Relaxed structures from a DFT study of a Si vacancy near the interface of SiO2 on Si0.75Ge0.25(001) strained to Si

They can include metastable forms and reference structures, such as a clean host or a free molecule. Learned potentials proposed many of the starting structures, and made any amorphous part.

A periodic cell (Ge20H6O69Si112, charge -2), relaxed in r2SCAN:
207
Lattice="10.8886 0 0 0 10.8886 0 0.5327 0.1803 30.2467" pbc="T T T"
O 8.394 2.627 0.213
H 2.059 2.863 0.41
Si 3.669 9.453 0.548
Si 4.468 4.043 0.707
Si 7.442 1.383 0.763
Si 1.41 1.603 0.802
Si 9.374 3.826 0.835
Si 7.384 7.49 0.842
Si 2.745 5.347 1.741
Si 5.339 8.171 1.801
Si 8.172 5.539 1.917
Si 2.769 0.15 2.035
Si 10.457 8.755 1.969
Si 8.586 10.558 2.041
Si 5.811 2.649 2.072
Si 10.821 2.656 2.224
Si 4.057 6.726 3.172
Si 9.609 6.882 3.215
Si 6.798 9.491 3.203
Si 1.517 4.063 3.291
Si 1.372 9.598 3.316
Si 4.234 1.431 3.362
Si 6.979 4.15 3.42
Si 9.505 1.285 3.525
Ge 0.114 5.482 4.634
Si 2.8 8.175 4.585
Si 8.191 8.163 4.622
Si 2.841 2.767 4.725
Ge 5.46 5.484 4.688
Ge 5.556 10.88 4.72
Si 8.274 2.786 4.815
Ge 0.087 10.888 4.85
Si 4.155 4.11 6.135
Si 9.669 4.119 6.127
Ge 6.898 6.83 6.118
Ge 1.479 6.859 6.087
Si 4.137 9.493 6.06
Si 9.533 9.482 6.108
Ge 1.508 1.405 6.174
Ge 6.889 1.413 6.168
Si 5.503 2.772 7.525
Si 10.994 2.766 7.53
Si 8.282 5.442 7.49
Si 2.822 5.475 7.507
Si 5.505 8.199 7.488
Si 10.937 8.173 7.477
Si 2.838 10.851 7.498
Si 8.258 10.886 7.516
Si 4.15 1.386 8.845
Si 1.441 9.511 8.842
Si 9.61 1.387 8.871
Si 1.486 4.095 8.877
Si 6.923 4.09 8.864
Si 4.166 6.846 8.879
Si 9.611 6.811 8.855
Si 6.878 9.539 8.862
Si 2.85 2.749 10.245
Ge 10.97 5.426 10.249
Si 2.808 8.208 10.247
Si 8.258 8.176 10.195
Ge 5.496 10.922 10.245
Si 8.27 2.753 10.26
Ge 5.543 5.449 10.253
Ge 10.968 10.872 10.253
Si 9.568 9.487 11.616
Ge 1.499 1.379 11.652
Ge 6.868 1.422 11.681
Si 4.195 4.076 11.665
Si 9.624 4.074 11.675
Ge 1.483 6.803 11.659
Ge 6.942 6.84 11.672
Si 4.129 9.579 11.653
Si 11.006 2.727 13.022
Si 2.885 5.438 13.044
Si 10.906 8.119 12.989
Si 5.522 8.248 12.971
Si 8.204 10.834 12.972
Si 5.511 2.79 13.139
Si 8.303 5.438 13.072
Si 2.826 10.915 13.11
Si 9.585 1.299 14.243
Si 4.238 6.897 14.349
Si 1.386 9.447 14.3
Si 1.525 4.063 14.381
Si 6.848 9.535 14.407
Si 4.157 1.426 14.537
Si 6.951 4.141 14.484
Si 9.616 6.806 14.476
Si 10.868 10.76 15.584
Si 8.345 2.658 15.693
Si 2.774 8.168 15.68
Ge 11.061 5.414 15.796
Ge 5.743 5.75 15.82
Si 8.236 8.221 15.787
Si 2.999 2.985 15.913
Ge 5.551 10.926 15.889
O 1.041 0.866 16.347
Si 10.052 3.62 16.972
Si 7.269 1.168 17.142
Si 4.181 4.612 17.052
Si 1.787 6.579 17.093
Si 3.932 9.614 17.079
Si 9.38 9.756 17.077
O 2.302 2.642 17.424
Si 0.797 2.022 17.453
Ge 6.909 7.183 17.49
O 3.001 5.612 17.632
O 8.341 10.911 17.648
H 3.009 10.532 17.805
O 4.984 3.983 18.328
H 9.625 3.991 18.335
O 1.078 7.218 18.416
O 9.963 8.971 18.405
O 6.772 2.014 18.454
Si 5.314 8.567 18.595
O 0.353 1.278 18.822
Si 6.281 3.416 19.095
O 7.51 4.482 19.148
Si 10.604 7.673 19.144
O 9.564 6.416 19.17
Si 7.98 6.036 19.374
O 5.909 9.858 19.45
O 4.731 7.538 19.749
Si 10.915 1.242 20.395
O 5.794 3.138 20.597
O 11.02 8.124 20.642
O 9.312 1.165 20.693
Si 5.611 10.415 20.945
O 4.625 0.802 21.008
O 0.642 2.581 21.034
O 7.747 6.331 20.972
O 0.674 10.759 20.989
O 3.23 2.966 21.313
Si 4.549 7.668 21.358
Si 4.702 2.352 21.483
Si 10.894 9.413 21.607
O 7.01 10.902 21.567
O 3.037 7.232 21.723
Si 8.573 0.243 21.818
O 1.561 4.955 21.752
O 4.897 9.205 21.767
O 9.308 9.689 21.827
Si 1.766 3.336 21.908
O 5.521 6.685 22.179
Si 7.016 6.129 22.414
Si 2.368 6.062 22.62
O 6.983 4.57 22.876
O 5.253 2.507 22.996
O 0.724 9.123 23.012
O 8.763 0.958 23.24
O 1.549 2.81 23.416
O 3.521 5.218 23.377
O 7.688 7.006 23.597
Si 6.234 3.489 23.842
O 1.464 6.734 23.765
H 1.938 3.264 24.171
Si 0.658 8.056 24.226
O 10.048 7.582 24.478
Si 8.181 1.225 24.72
O 7.266 2.56 24.656
O 5.353 4.303 24.922
Si 3.97 5.128 24.928
Si 8.577 7.173 24.951
O 7.322 10.811 25.189
H 3.234 10.281 25.264
O 4.176 6.607 25.514
O 1.259 8.731 25.549
O 2.758 4.335 25.648
O 9.464 1.508 25.651
O 8.593 5.734 25.704
O 8.079 8.375 25.928
O 5.584 8.8 25.884
Si 6.989 9.56 26.181
Si 2.423 9.606 26.283
O 0.757 2.92 26.497
Si 4.641 7.695 26.623
Si 10.195 2.277 26.874
Si 2.056 3.75 26.995
O 3.341 8.53 27.113
O 9.239 3.547 27.231
Si 8.898 5.14 27.197
O 1.782 10.746 27.226
O 3.117 2.743 27.669
O 5.277 4.216 27.654
O 10.155 5.996 27.75
O 6.917 10.17 27.677
O 5.396 6.881 27.802
O 5.418 1.483 27.881
O 10.452 1.113 27.982
O 1.685 4.986 27.965
O 7.583 5.39 28.077
Si 4.622 2.848 28.263
Si 6.007 5.481 28.394
Si 0.82 0.191 28.501
Si 6.129 0.264 28.72
Si 11.367 5.706 28.802
O 11.333 9.629 29.115
O 0.992 7.09 29.435
O 4.989 10.303 29.493
O 1.563 1.053 29.621
H 7.762 7.423 29.616
O 7.224 0.91 29.703
O 10.809 4.62 29.848
O 4.609 3.023 29.856
O 5.764 5.343 29.977
Si 1.198 8.56 30.134
O 2.821 8.893 30.208

A periodic cell (Ge20H6O69Si112, charge -2), relaxed in r2SCAN:
207
Lattice="10.8886 0 0 0 10.8886 0 0.5327 0.1803 30.2467" pbc="T T T"
O 8.396 2.642 0.188
H 2.126 2.839 0.343
Si 3.657 9.479 0.536
Si 6.569 6.624 0.704
Si 7.473 1.398 0.788
Si 1.433 1.615 0.769
Si 9.376 3.824 0.833
Si 4.502 4.102 0.891
Si 2.746 5.451 1.731
Si 5.248 8.163 1.849
Si 2.765 0.161 2.025
Si 8.139 5.453 2
Si 10.504 8.783 1.985
Si 5.85 2.634 2.129
Si 8.62 10.608 2.071
Si 10.854 2.672 2.194
Si 9.563 6.936 3.203
Si 6.843 9.46 3.185
Si 1.541 4.08 3.26
Si 4.018 6.741 3.262
Si 1.383 9.627 3.344
Si 4.219 1.438 3.356
Si 9.56 1.307 3.545
Si 6.971 4.106 3.528
Ge 10.961 5.459 4.595
Si 2.755 8.175 4.639
Si 2.843 2.778 4.717
Ge 5.451 5.486 4.746
Si 8.181 8.171 4.659
Ge 5.52 10.832 4.68
Si 8.285 2.744 4.866
Ge 0.101 10.898 4.892
Ge 1.422 6.838 6.097
Si 4.121 9.481 6.088
Si 9.53 9.487 6.135
Ge 1.526 1.432 6.2
Ge 6.87 1.356 6.164
Si 4.135 4.097 6.163
Si 9.664 4.107 6.154
Ge 6.899 6.837 6.159
Si 5.488 2.742 7.518
Si 8.278 5.422 7.508
Si 2.79 5.458 7.512
Si 5.483 8.197 7.513
Si 10.909 8.164 7.494
Si 2.84 10.854 7.514
Si 8.242 10.864 7.537
Si 10.985 2.77 7.553
Si 1.435 9.502 8.834
Si 4.144 1.379 8.864
Si 9.592 1.387 8.87
Si 1.477 4.083 8.9
Si 6.915 4.061 8.855
Si 4.136 6.838 8.877
Si 9.592 6.804 8.872
Si 6.866 9.524 8.886
Ge 5.508 5.413 10.232
Si 2.792 8.201 10.236
Si 8.238 8.158 10.202
Ge 10.938 10.846 10.238
Si 2.835 2.734 10.251
Si 8.257 2.742 10.251
Ge 10.95 5.413 10.255
Ge 5.482 10.908 10.258
Ge 1.473 1.358 11.645
Si 9.547 9.465 11.623
Ge 6.864 1.415 11.691
Si 4.176 4.052 11.671
Si 9.602 4.058 11.673
Ge 1.471 6.8 11.662
Ge 6.911 6.813 11.661
Si 4.104 9.564 11.652
Si 10.975 2.712 13.008
Si 2.871 5.412 13.036
Si 10.878 8.11 12.985
Si 5.488 8.228 12.958
Si 8.193 10.805 12.97
Si 5.483 2.777 13.136
Si 8.279 5.412 13.061
Si 2.804 10.889 13.1
Si 9.566 1.28 14.236
Si 4.216 6.876 14.341
Si 1.367 9.428 14.293
Si 1.506 4.041 14.36
Si 6.824 9.513 14.391
Si 4.131 1.41 14.518
Si 6.929 4.12 14.478
Si 9.59 6.791 14.46
Si 10.841 10.736 15.568
Si 8.323 2.638 15.678
Si 2.755 8.148 15.667
Ge 11.035 5.391 15.77
Ge 5.718 5.728 15.809
Si 8.215 8.207 15.765
Si 2.984 2.972 15.881
Ge 5.523 10.907 15.87
O 1.015 0.831 16.348
Si 10.03 3.6 16.954
Si 4.156 4.593 17.039
Si 7.243 1.151 17.127
Si 1.762 6.556 17.071
Si 3.907 9.597 17.069
Si 9.352 9.74 17.058
Si 0.784 2.012 17.426
O 2.289 2.627 17.397
Ge 6.886 7.169 17.47
O 2.973 5.59 17.622
O 8.311 10.892 17.64
H 2.987 10.509 17.805
O 4.955 3.965 18.325
H 9.61 3.967 18.321
O 6.748 1.997 18.449
O 1.054 7.2 18.399
O 9.934 8.959 18.397
Si 5.294 8.553 18.58
O 0.368 1.3 18.824
Si 6.259 3.404 19.08
O 7.489 4.47 19.145
Si 10.582 7.659 19.121
O 9.545 6.401 19.165
Si 7.957 6.027 19.35
O 5.897 9.839 19.45
O 4.706 7.533 19.75
Si 10.921 1.237 20.384
O 5.784 3.138 20.595
O 11.004 8.112 20.624
O 9.315 1.145 20.673
Si 5.615 10.397 20.942
O 4.641 0.792 21.029
O 7.733 6.327 20.959
O 0.683 10.749 20.966
O 0.633 2.558 21.077
O 3.231 2.941 21.358
Si 4.536 7.665 21.353
Si 4.713 2.343 21.492
Si 10.91 9.404 21.583
O 7.021 10.866 21.57
O 3.028 7.225 21.742
Si 8.582 0.234 21.804
O 1.569 4.933 21.785
O 4.891 9.197 21.774
Si 1.764 3.312 21.937
O 9.334 9.69 21.86
O 5.506 6.68 22.181
Si 7.008 6.142 22.396
Si 2.368 6.053 22.637
O 6.985 4.593 22.899
O 5.278 2.508 23.006
O 0.776 9.114 22.975
O 8.768 0.989 23.212
O 3.531 5.23 23.411
O 1.546 2.807 23.458
O 7.678 7.038 23.579
Si 6.248 3.498 23.849
O 1.454 6.718 23.785
H 1.956 3.272 24.194
Si 0.673 8.069 24.198
O 10.044 7.654 24.447
Si 8.227 1.264 24.697
O 7.297 2.588 24.671
Si 4.002 5.146 24.948
Si 8.583 7.214 24.912
O 5.362 4.285 24.955
O 7.386 10.848 25.2
H 3.24 10.312 25.255
O 4.258 6.618 25.54
O 1.275 8.741 25.528
O 9.529 1.562 25.605
O 2.79 4.39 25.708
O 8.637 5.765 25.657
O 8.073 8.384 25.931
O 5.595 8.873 25.872
Si 7.017 9.603 26.174
Si 2.426 9.623 26.261
O 0.824 2.929 26.561
Si 4.676 7.755 26.61
Si 10.236 2.301 26.856
Si 2.11 3.784 27.049
Si 8.979 5.181 27.135
O 3.355 8.554 27.096
O 9.284 3.584 27.198
O 1.774 10.751 27.213
O 3.21 2.817 27.728
O 5.355 4.336 27.742
O 10.242 6.028 27.679
O 6.926 10.214 27.673
O 5.467 6.991 27.823
O 10.439 1.121 27.961
O 5.489 1.581 27.976
O 1.732 4.994 28.046
O 7.683 5.48 28.048
Si 4.701 2.952 28.33
Si 6.123 5.609 28.374
Si 0.809 0.203 28.482
Si 6.159 0.292 28.746
Si 11.386 5.74 28.806
O 11.312 9.649 29.113
O 0.989 7.124 29.444
O 5.005 10.323 29.491
O 1.559 1.07 29.591
O 7.262 0.873 29.753
O 10.742 4.695 29.842
H 7.747 7.411 29.754
O 4.718 3.23 29.904
O 6.039 5.582 30.061
Si 1.202 8.596 30.13
O 2.822 8.931 30.163

A periodic cell (Ge20H6O69Si112, charge -1, net moment 1 μB), relaxed in r2SCAN:
207
Lattice="10.8886 0 0 0 10.8886 0 0.5327 0.1803 30.2467" pbc="T T T"
O 2.301 8.669 0.008
O 8.386 2.624 0.207
H 2.063 2.865 0.394
Si 3.679 9.451 0.551
Si 7.456 1.36 0.744
Si 4.56 3.967 0.666
Si 1.42 1.598 0.784
Si 9.365 3.825 0.829
Si 7.394 7.5 0.779
Si 5.375 8.19 1.786
Si 8.168 5.556 1.893
Si 2.772 0.152 2.032
Si 2.944 5.179 1.957
Si 10.447 8.774 1.963
Si 5.849 2.613 2.094
Si 8.591 10.55 2.051
Si 10.802 2.627 2.203
Si 4.111 6.802 3.22
Si 9.59 6.9 3.212
Si 6.796 9.507 3.223
Si 1.436 4.03 3.339
Si 1.363 9.616 3.316
Si 4.231 1.429 3.363
Si 6.993 4.159 3.409
Si 9.502 1.278 3.538
Si 2.778 8.201 4.608
Si 8.187 8.175 4.635
Si 2.846 2.765 4.735
Ge 0.084 5.515 4.654
Ge 5.477 5.471 4.701
Ge 5.551 10.892 4.732
Si 8.272 2.79 4.816
Ge 10.973 10.89 4.862
Si 4.146 4.119 6.143
Si 9.655 4.126 6.137
Ge 6.895 6.845 6.126
Ge 1.474 6.867 6.102
Si 4.131 9.509 6.074
Si 9.529 9.489 6.121
Ge 1.495 1.414 6.182
Ge 6.888 1.423 6.174
Si 5.499 2.779 7.531
Si 10.987 2.779 7.539
Si 8.27 5.449 7.499
Si 2.816 5.482 7.517
Si 5.496 8.208 7.497
Si 10.931 8.181 7.489
Si 2.833 10.87 7.508
Si 8.254 10.896 7.525
Si 1.434 9.523 8.849
Si 4.146 1.397 8.856
Si 9.604 1.396 8.88
Si 1.48 4.103 8.887
Si 6.914 4.098 8.874
Si 9.605 6.818 8.863
Si 4.16 6.854 8.887
Si 6.872 9.549 8.87
Si 8.251 8.183 10.203
Si 2.844 2.757 10.255
Si 8.263 2.76 10.268
Ge 10.963 5.433 10.257
Ge 5.535 5.457 10.263
Si 2.803 8.217 10.252
Ge 5.491 10.929 10.253
Ge 10.963 10.882 10.261
Si 9.562 9.495 11.622
Ge 1.494 1.387 11.66
Ge 6.862 1.429 11.688
Si 4.188 4.083 11.675
Si 9.618 4.08 11.682
Ge 1.477 6.812 11.662
Ge 6.937 6.847 11.678
Si 4.124 9.585 11.659
Si 11 2.733 13.029
Si 2.878 5.447 13.05
Si 10.901 8.126 12.993
Si 5.517 8.254 12.977
Si 8.196 10.84 12.977
Si 5.505 2.796 13.146
Si 8.298 5.445 13.078
Si 2.821 10.921 13.116
Si 9.577 1.304 14.247
Si 1.383 9.451 14.304
Si 1.519 4.069 14.386
Si 4.235 6.902 14.354
Si 6.844 9.54 14.413
Si 4.152 1.43 14.543
Si 6.946 4.146 14.49
Si 9.612 6.812 14.481
Si 10.864 10.765 15.586
Si 8.339 2.663 15.698
Si 2.772 8.174 15.683
Ge 11.055 5.418 15.8
Ge 5.739 5.755 15.825
Si 8.235 8.227 15.789
Si 2.994 2.99 15.917
Ge 5.545 10.929 15.895
O 1.039 0.881 16.33
Si 10.047 3.624 16.976
Si 7.263 1.172 17.148
Si 4.177 4.615 17.056
Si 1.783 6.583 17.096
Si 3.927 9.616 17.088
Si 9.379 9.762 17.083
O 2.296 2.646 17.425
Si 0.792 2.023 17.451
Ge 6.911 7.184 17.49
O 2.997 5.617 17.631
O 8.336 10.915 17.647
H 3.002 10.536 17.807
O 4.981 3.984 18.326
H 9.62 3.997 18.337
O 1.075 7.225 18.415
O 9.958 8.974 18.408
O 6.765 2.014 18.459
Si 5.316 8.566 18.599
O 0.344 1.263 18.808
Si 6.276 3.418 19.1
O 7.508 4.483 19.144
Si 10.601 7.676 19.147
O 9.563 6.418 19.166
Si 7.982 6.033 19.374
O 5.913 9.857 19.448
O 4.744 7.531 19.752
Si 10.914 1.239 20.385
O 5.789 3.146 20.601
O 11.018 8.125 20.643
O 9.312 1.161 20.691
Si 5.616 10.413 20.945
O 4.633 0.801 21.004
O 0.641 2.584 21.007
O 7.749 6.327 20.971
O 0.678 10.761 20.983
O 3.228 2.956 21.322
Si 4.558 7.664 21.36
Si 4.703 2.348 21.485
Si 10.902 9.416 21.607
O 7.016 10.894 21.569
O 1.562 4.954 21.732
O 3.045 7.228 21.719
Si 8.576 0.243 21.82
O 4.902 9.202 21.766
O 9.319 9.692 21.842
Si 1.759 3.333 21.894
O 5.527 6.683 22.189
Si 7.022 6.122 22.414
Si 2.369 6.056 22.605
O 6.992 4.563 22.878
O 5.258 2.5 22.998
O 0.743 9.125 23.007
O 8.759 0.966 23.24
O 1.518 2.815 23.403
O 3.516 5.204 23.366
O 7.702 6.993 23.6
Si 6.238 3.485 23.841
O 1.467 6.725 23.755
H 1.923 3.259 24.155
Si 0.674 8.054 24.214
O 10.062 7.591 24.478
Si 8.183 1.226 24.72
O 7.263 2.557 24.672
O 5.356 4.306 24.918
Si 3.972 5.126 24.911
Si 8.596 7.168 24.945
O 7.336 10.807 25.201
H 3.26 10.274 25.251
O 4.172 6.608 25.497
O 1.282 8.721 25.541
O 9.467 1.511 25.653
O 2.769 4.338 25.654
O 8.628 5.731 25.709
O 8.09 8.36 25.932
O 5.596 8.79 25.877
Si 7.003 9.545 26.175
Si 2.444 9.6 26.265
O 0.769 2.915 26.5
Si 4.647 7.688 26.605
Si 10.206 2.272 26.869
Si 2.067 3.747 26.991
O 3.357 8.531 27.113
O 9.264 3.546 27.249
Si 8.917 5.138 27.198
O 1.804 10.746 27.21
O 5.297 4.184 27.645
O 3.122 2.735 27.674
O 6.926 10.138 27.683
O 10.16 6 27.784
O 5.393 6.858 27.787
O 5.425 1.45 27.857
O 10.469 1.105 27.98
O 1.697 4.976 27.978
O 7.593 5.378 28.074
Si 4.636 2.817 28.235
Si 6.016 5.465 28.364
Si 0.839 0.18 28.478
Si 6.132 0.237 28.705
Si 11.38 5.694 28.813
O 11.365 9.608 29.09
O 1.023 7.053 29.498
O 4.984 10.294 29.491
O 1.576 1.028 29.619
H 7.67 7.38 29.581
O 7.218 0.893 29.7
O 4.641 2.971 29.84
O 10.838 4.602 29.867
O 5.754 5.322 29.954
Si 1.203 8.557 30.133

A periodic cell (Ge20H6O69Si112, charge -3, net moment 1 μB), relaxed in r2SCAN:
207
Lattice="10.8886 0 0 0 10.8886 0 0.5327 0.1803 30.2467" pbc="T T T"
O 2.592 8.396 0.16
O 8.361 2.696 0.286
Si 3.855 9.363 0.644
Si 4.315 4.259 0.721
Si 9.557 8.832 0.728
Si 1.325 1.259 0.787
Si 7.317 1.516 0.797
Si 7.569 7.354 0.773
Si 1.185 7.667 0.785
Si 9.457 3.793 0.891
Si 2.638 5.621 1.897
Si 5.602 8.193 1.873
Si 8.48 10.713 2.039
Si 5.681 2.783 2.066
Si 8.392 5.541 2.055
Si 2.797 10.867 2.092
Si 0.079 2.617 2.208
Si 9.863 6.997 3.229
Si 1.41 9.219 3.153
Si 4.215 1.404 3.326
Si 4.231 6.788 3.261
Si 6.912 9.523 3.347
Si 1.509 4.109 3.356
Si 7.04 4.127 3.4
Si 9.658 1.228 3.511
Si 2.879 2.752 4.718
Ge 5.556 5.421 4.73
Ge 0.092 5.477 4.716
Si 8.326 8.117 4.656
Si 2.907 8.185 4.652
Ge 0.188 10.661 4.71
Ge 5.557 10.896 4.74
Si 8.351 2.718 4.779
Ge 1.516 1.308 6.084
Ge 1.567 6.81 6.108
Ge 6.963 6.828 6.133
Si 9.619 9.441 6.138
Si 4.2 9.493 6.125
Ge 6.956 1.383 6.166
Si 4.206 4.063 6.154
Si 9.694 4.06 6.157
Si 0.145 2.682 7.509
Si 5.567 2.736 7.539
Si 2.882 5.426 7.538
Si 8.318 5.406 7.509
Si 0.132 8.134 7.5
Si 5.564 8.175 7.525
Si 2.872 10.855 7.511
Si 8.324 10.852 7.524
Si 4.2 1.363 8.863
Si 9.654 1.355 8.893
Si 1.528 4.027 8.87
Si 6.968 4.063 8.891
Si 4.213 6.819 8.904
Si 9.671 6.776 8.864
Si 1.497 9.492 8.863
Si 6.945 9.511 8.887
Ge 11.018 5.373 10.248
Si 8.318 8.141 10.209
Si 2.893 2.716 10.26
Si 8.316 2.723 10.273
Ge 5.58 5.417 10.277
Si 2.855 8.184 10.26
Ge 11.005 10.833 10.273
Ge 5.543 10.89 10.257
Si 9.608 9.451 11.641
Ge 1.538 1.35 11.669
Ge 6.908 1.402 11.704
Si 4.225 4.046 11.683
Si 9.663 4.044 11.689
Ge 1.524 6.772 11.669
Ge 6.986 6.817 11.688
Si 4.166 9.554 11.667
Si 11.035 2.702 13.03
Si 10.936 8.088 12.997
Si 5.549 8.221 12.98
Si 8.241 10.793 12.976
Si 5.526 2.767 13.149
Si 2.922 5.399 13.056
Si 8.341 5.406 13.08
Si 2.864 10.877 13.121
Si 9.612 1.268 14.242
Si 1.42 9.412 14.308
Si 1.562 4.03 14.391
Si 4.261 6.872 14.36
Si 6.877 9.508 14.413
Si 4.172 1.412 14.545
Si 6.976 4.114 14.488
Si 9.639 6.789 14.484
Si 10.881 10.72 15.568
Si 8.371 2.63 15.678
Si 2.8 8.141 15.692
Ge 11.088 5.391 15.79
Ge 5.759 5.718 15.826
Si 8.257 8.197 15.789
Si 3.019 2.957 15.925
Ge 5.572 10.905 15.884
O 1.048 0.832 16.341
Si 10.066 3.604 16.958
Si 7.291 1.15 17.134
Si 4.196 4.589 17.065
Si 1.801 6.554 17.107
Si 3.953 9.6 17.083
Si 9.396 9.736 17.069
Si 0.799 1.998 17.431
O 2.31 2.605 17.437
Ge 6.917 7.164 17.498
O 3.017 5.589 17.654
O 8.357 10.89 17.652
H 3.03 10.517 17.81
H 9.634 3.971 18.322
O 5.004 3.971 18.35
O 1.086 7.189 18.439
O 9.975 8.956 18.41
O 6.802 2.004 18.453
Si 5.328 8.557 18.606
O 11.211 1.259 18.8
Si 6.307 3.4 19.101
O 7.533 4.469 19.187
O 9.57 6.412 19.218
Si 10.613 7.664 19.154
Si 7.981 6.033 19.389
O 5.926 9.846 19.476
O 4.729 7.546 19.779
Si 10.902 1.257 20.371
O 5.823 3.109 20.607
O 9.307 1.194 20.721
O 11.019 8.143 20.654
O 4.62 0.798 21.023
O 0.64 2.605 20.982
O 7.727 6.339 20.992
Si 5.619 10.419 20.959
O 0.67 10.785 20.983
O 3.234 2.979 21.269
Si 4.541 7.687 21.381
Si 4.698 2.353 21.472
Si 10.896 9.441 21.605
O 7.009 10.922 21.594
O 1.573 4.977 21.673
O 3.018 7.281 21.75
Si 8.571 0.275 21.847
Si 1.768 3.359 21.847
O 4.906 9.218 21.797
O 9.315 9.724 21.857
O 5.5 6.7 22.218
Si 6.997 6.138 22.43
Si 2.311 6.091 22.587
O 6.95 4.579 22.89
O 5.196 2.537 23.005
O 0.738 9.168 23.011
O 8.741 0.994 23.276
O 1.537 2.852 23.361
O 3.45 5.269 23.388
O 7.68 6.987 23.631
O 1.307 6.712 23.68
Si 6.174 3.519 23.852
H 1.947 3.296 24.112
Si 0.628 8.083 24.202
O 9.986 7.76 24.512
Si 8.113 1.255 24.739
O 7.201 2.591 24.676
O 5.294 4.353 24.921
Si 3.898 5.16 24.934
Si 8.546 7.246 24.983
O 7.218 10.844 25.153
O 1.339 8.655 25.509
O 2.696 4.314 25.619
O 4.076 6.632 25.552
O 9.355 1.529 25.73
O 8.678 5.849 25.797
O 7.933 8.416 25.929
O 5.427 8.895 25.927
H 2.839 10.623 25.99
Si 6.866 9.62 26.175
O 0.711 2.848 26.507
Si 2.139 9.506 26.637
Si 4.541 7.732 26.658
Si 10.118 2.305 26.934
Si 1.992 3.726 26.967
O 9.256 3.643 27.26
Si 8.923 5.235 27.291
O 3.235 8.467 27.261
O 3.072 2.743 27.648
O 6.862 10.276 27.649
O 5.234 4.261 27.69
O 1.106 10.091 27.717
O 5.399 6.931 27.771
O 1.634 4.979 27.909
O 5.329 1.552 28.035
O 10.141 6.074 27.959
O 10.283 1.206 28.107
O 7.55 5.417 28.102
Si 4.53 2.93 28.329
Si 5.974 5.54 28.396
Si 6.103 0.306 28.766
Si 11.022 10.808 28.812
Si 0.534 5.675 28.907
O 9.996 9.709 29.399
O 5.04 10.256 29.533
H 7.792 7.296 29.586
O 7.217 0.971 29.709
O 1.196 6.921 29.662
O 4.391 3.254 29.896
O 10.89 4.492 29.861
O 5.693 5.49 29.984
O 0.988 0.436 30.061
H 2.46 2.389 30.1
